Relaxed structures: Pmc21 AlGaN2(100) [wurtzite (11-20)] on P63mc GaN(11-20)

1 cell of AlGaN2(100) on 1 of GaN(11-20), with [001] along [0001]; the film is strained by +1.9% and +1.4% in the plane and −0.8% along its normal. The learned potential PET-MAD placed the film on the substrate, for up to three pairs of terminations. DFT then relaxed up to 6 Å on each side of the interface, with the rest of the substrate held and the rest of the film rigid, and the same atoms of each slab alone.

The interface (12 Al, 36 Ga and 48 N atoms), relaxed in r2SCAN+rVV10:
96
Lattice="5.1828 0 0 0 5.512 0 0 0 50.4" pbc="T T F"
N 3.25 0.934 7.159
N 0.658 4.575 7.16
Ga 5.057 0.725 7.388
Ga 2.465 4.783 7.386
N 0.642 1.835 8.746
Ga 2.592 1.857 8.708
N 3.233 3.675 8.746
Ga 5.181 3.653 8.707
N 3.223 0.927 10.336
N 0.632 4.583 10.335
Ga 5.177 0.911 10.364
Ga 2.586 4.6 10.363
N 0.639 1.837 11.93
Ga 2.591 1.837 11.93
Ga 0 3.675 11.93
N 3.23 3.675 11.93
Ga 0 0.919 13.522
N 3.23 0.919 13.522
N 0.639 4.593 13.522
Ga 2.591 4.593 13.522
N 0.639 1.837 15.113
Ga 2.591 1.837 15.113
Ga 0 3.675 15.113
N 3.23 3.675 15.113
Ga 0 0.919 16.704
N 3.23 0.919 16.704
N 0.639 4.593 16.704
Ga 2.591 4.593 16.704
N 0.639 1.837 18.295
Ga 2.591 1.837 18.295
Ga 0 3.675 18.295
N 3.23 3.675 18.295
N 3.231 0.917 19.88
Ga 5.182 0.918 19.88
N 0.64 4.596 19.879
Ga 2.591 4.595 19.88
N 0.64 1.84 21.468
Ga 2.591 1.839 21.462
Ga 0 3.675 21.462
N 3.232 3.674 21.467
N 3.232 0.92 23.046
N 0.641 4.594 23.046
Ga 0.003 0.921 23.054
Ga 2.595 4.593 23.054
Ga 2.599 1.838 24.633
Ga 0.007 3.678 24.633
N 0.634 1.829 24.662
N 3.225 3.687 24.662
Al 0.015 0.91 26.191
N 3.287 0.868 26.184
N 0.695 4.648 26.184
Al 2.606 4.606 26.191
N 0.626 1.815 27.744
Ga 2.607 1.836 27.738
Ga 0.015 3.68 27.738
N 3.217 3.701 27.744
Al 0.018 0.913 29.296
N 3.287 0.871 29.295
N 0.696 4.646 29.295
Al 2.61 4.604 29.296
Ga 2.607 1.837 30.849
Ga 0.017 3.68 30.849
N 0.626 1.815 30.852
N 3.218 3.703 30.852
Al 0.018 0.913 32.406
N 3.287 0.875 32.407
N 0.698 4.641 32.406
Al 2.611 4.604 32.407
N 0.621 1.816 33.964
Ga 2.606 1.836 33.965
Ga 0.014 3.681 33.964
N 3.212 3.701 33.965
Al 0.018 0.913 35.523
N 3.287 0.875 35.523
N 0.698 4.641 35.522
Al 2.611 4.604 35.523
N 0.621 1.816 37.081
Ga 2.606 1.836 37.081
Ga 0.014 3.681 37.08
N 3.212 3.701 37.081
Al 0.014 0.912 38.634
N 3.282 0.87 38.635
N 0.692 4.647 38.635
Al 2.607 4.604 38.634
N 0.619 1.802 40.193
Ga 2.605 1.842 40.17
Ga 0.015 3.675 40.169
N 3.211 3.713 40.193
Al 0.023 0.89 41.787
N 3.293 0.874 41.764
N 0.705 4.642 41.764
Al 2.616 4.625 41.786
Ga 2.49 2.022 43.083
Ga 5.082 3.493 43.082
N 0.674 1.823 43.256
N 3.266 3.693 43.256

The strained slab of Pmc21 AlGaN2(100) [wurtzite (11-20)] alone (12 Al, 12 Ga and 24 N atoms), relaxed in r2SCAN+rVV10:
48
Lattice="5.1828 0 0 0 5.512 0 0 0 30.24" pbc="T T F"
N 3.331 0.865 6.584
N 0.739 4.655 6.584
Al 5.099 0.727 6.788
Al 2.508 4.793 6.788
N 0.637 1.818 8.118
Ga 2.62 1.851 8.067
Ga 0.029 3.668 8.067
N 3.229 3.701 8.118
Al 0.022 0.911 9.7
N 3.286 0.88 9.679
N 0.695 4.639 9.678
Al 2.613 4.608 9.7
N 0.63 1.817 11.242
Ga 2.611 1.837 11.234
Ga 0.021 3.683 11.234
N 3.222 3.703 11.242
Al 0.019 0.914 12.795
N 3.289 0.877 12.796
N 0.699 4.643 12.795
Al 2.612 4.606 12.795
N 0.622 1.818 14.353
Ga 2.607 1.837 14.354
Ga 0.015 3.682 14.353
N 3.214 3.702 14.354
Al 0.019 0.914 15.911
N 3.289 0.877 15.912
N 0.699 4.643 15.911
Al 2.612 4.606 15.912
N 0.622 1.818 17.469
Ga 2.607 1.837 17.47
Ga 0.015 3.682 17.469
N 3.214 3.702 17.47
Al 0.016 0.914 19.023
N 3.284 0.871 19.024
N 0.694 4.648 19.024
Al 2.608 4.605 19.023
N 0.621 1.804 20.582
Ga 2.607 1.843 20.559
Ga 0.016 3.676 20.558
N 3.212 3.715 20.582
Al 0.024 0.892 22.176
N 3.295 0.875 22.153
N 0.706 4.643 22.153
Al 2.617 4.626 22.175
Ga 2.491 2.023 23.471
Ga 5.083 3.495 23.471
N 0.676 1.824 23.645
N 3.267 3.694 23.645

The interface (12 Al, 36 Ga and 48 N atoms), relaxed in r2SCAN+rVV10:
96
Lattice="5.1828 0 0 0 5.512 0 0 0 50.4" pbc="T T F"
N 3.25 0.934 7.13
N 0.658 4.575 7.131
Ga 5.057 0.725 7.359
Ga 2.465 4.783 7.357
N 0.642 1.835 8.717
Ga 2.592 1.857 8.679
N 3.233 3.675 8.717
Ga 5.181 3.653 8.678
N 3.223 0.927 10.307
Ga 5.177 0.911 10.335
N 0.632 4.583 10.307
Ga 2.586 4.6 10.334
N 0.639 1.837 11.901
Ga 2.591 1.837 11.901
Ga 0 3.675 11.901
N 3.23 3.675 11.901
Ga 0 0.919 13.493
N 3.23 0.919 13.493
N 0.639 4.593 13.493
Ga 2.591 4.593 13.493
N 0.639 1.837 15.084
Ga 2.591 1.837 15.084
Ga 0 3.675 15.084
N 3.23 3.675 15.084
Ga 0 0.919 16.675
N 3.23 0.919 16.675
N 0.639 4.593 16.675
Ga 2.591 4.593 16.675
N 0.639 1.837 18.266
Ga 2.591 1.837 18.266
Ga 0 3.675 18.266
N 3.23 3.675 18.266
Ga 5.182 0.918 19.85
Ga 2.591 4.595 19.849
N 3.231 0.918 19.853
N 0.64 4.595 19.852
N 0.641 1.839 21.435
Ga 2.592 1.84 21.437
Ga 0 3.674 21.437
N 3.232 3.674 21.435
Ga 0.001 0.919 23.018
N 3.233 0.919 23.024
N 0.641 4.596 23.024
Ga 2.593 4.596 23.018
N 0.642 1.839 24.602
Ga 2.596 1.837 24.611
Ga 0.005 3.678 24.611
N 3.234 3.676 24.602
Ga 0.009 0.922 26.191
N 3.227 0.931 26.219
N 0.636 4.585 26.219
Ga 2.601 4.594 26.19
Al 2.608 1.85 27.748
N 0.697 1.893 27.74
N 3.288 3.624 27.741
Al 0.016 3.667 27.748
Ga 0.016 0.925 29.295
N 3.218 0.945 29.302
N 0.626 4.572 29.301
Ga 2.608 4.592 29.296
Al 2.611 1.848 30.854
N 0.696 1.891 30.852
N 3.287 3.627 30.853
Al 0.019 3.669 30.854
Ga 0.018 0.925 32.408
N 3.217 0.945 32.409
N 0.625 4.572 32.408
Ga 2.61 4.593 32.409
Al 2.615 1.849 33.967
N 0.702 1.886 33.966
N 3.292 3.632 33.967
Al 0.022 3.669 33.966
Ga 0.018 0.925 35.524
N 3.217 0.945 35.525
N 0.625 4.572 35.524
Ga 2.61 4.593 35.525
Al 2.615 1.849 37.083
N 0.702 1.886 37.083
N 3.292 3.632 37.083
Al 0.022 3.669 37.083
Ga 0.025 0.924 38.64
N 3.226 0.946 38.636
N 0.633 4.57 38.636
Ga 2.616 4.593 38.64
N 0.699 1.881 40.198
Al 2.617 1.851 40.174
N 3.288 3.636 40.198
Al 0.024 3.665 40.174
Ga 0.032 0.911 41.808
N 3.235 0.941 41.759
N 0.643 4.577 41.757
Ga 2.624 4.606 41.807
Al 2.514 2.035 43.081
Al 5.105 3.481 43.078
N 0.748 1.9 43.285
N 3.339 3.617 43.284

The strained slab of Pmc21 AlGaN2(100) [wurtzite (11-20)] alone (12 Al, 12 Ga and 24 N atoms), relaxed in r2SCAN+rVV10:
48
Lattice="5.1828 0 0 0 5.512 0 0 0 30.24" pbc="T T F"
N 3.275 0.93 6.594
N 0.684 4.589 6.594
Ga 5.094 0.75 6.756
Ga 2.503 4.768 6.756
N 0.717 1.893 8.084
Al 2.626 1.864 8.058
N 3.308 3.625 8.084
Al 0.035 3.655 8.058
Ga 0.022 0.92 9.67
N 3.221 0.957 9.661
N 0.629 4.561 9.661
Ga 2.613 4.599 9.671
Al 2.616 1.849 11.211
N 0.702 1.892 11.214
N 3.293 3.627 11.215
Al 0.024 3.67 11.211
Ga 0.022 0.926 12.769
N 3.22 0.946 12.77
N 0.628 4.574 12.769
Ga 2.613 4.594 12.77
Al 2.618 1.85 14.328
N 0.705 1.887 14.327
N 3.295 3.633 14.328
Al 0.025 3.67 14.327
Ga 0.022 0.926 15.885
N 3.22 0.946 15.886
N 0.628 4.574 15.885
Ga 2.613 4.594 15.886
Al 2.618 1.85 17.444
N 0.705 1.887 17.443
N 3.295 3.633 17.444
Al 0.025 3.67 17.444
Ga 0.028 0.925 19
N 3.229 0.947 18.997
N 0.636 4.572 18.997
Ga 2.619 4.594 19.001
Al 2.62 1.853 20.535
Al 0.027 3.666 20.534
N 0.702 1.882 20.559
N 3.291 3.637 20.559
N 3.238 0.942 22.119
N 0.646 4.578 22.118
Ga 0.035 0.912 22.169
Ga 2.627 4.607 22.168
Al 2.517 2.036 23.442
Al 5.108 3.482 23.439
N 0.751 1.901 23.646
N 3.342 3.618 23.644
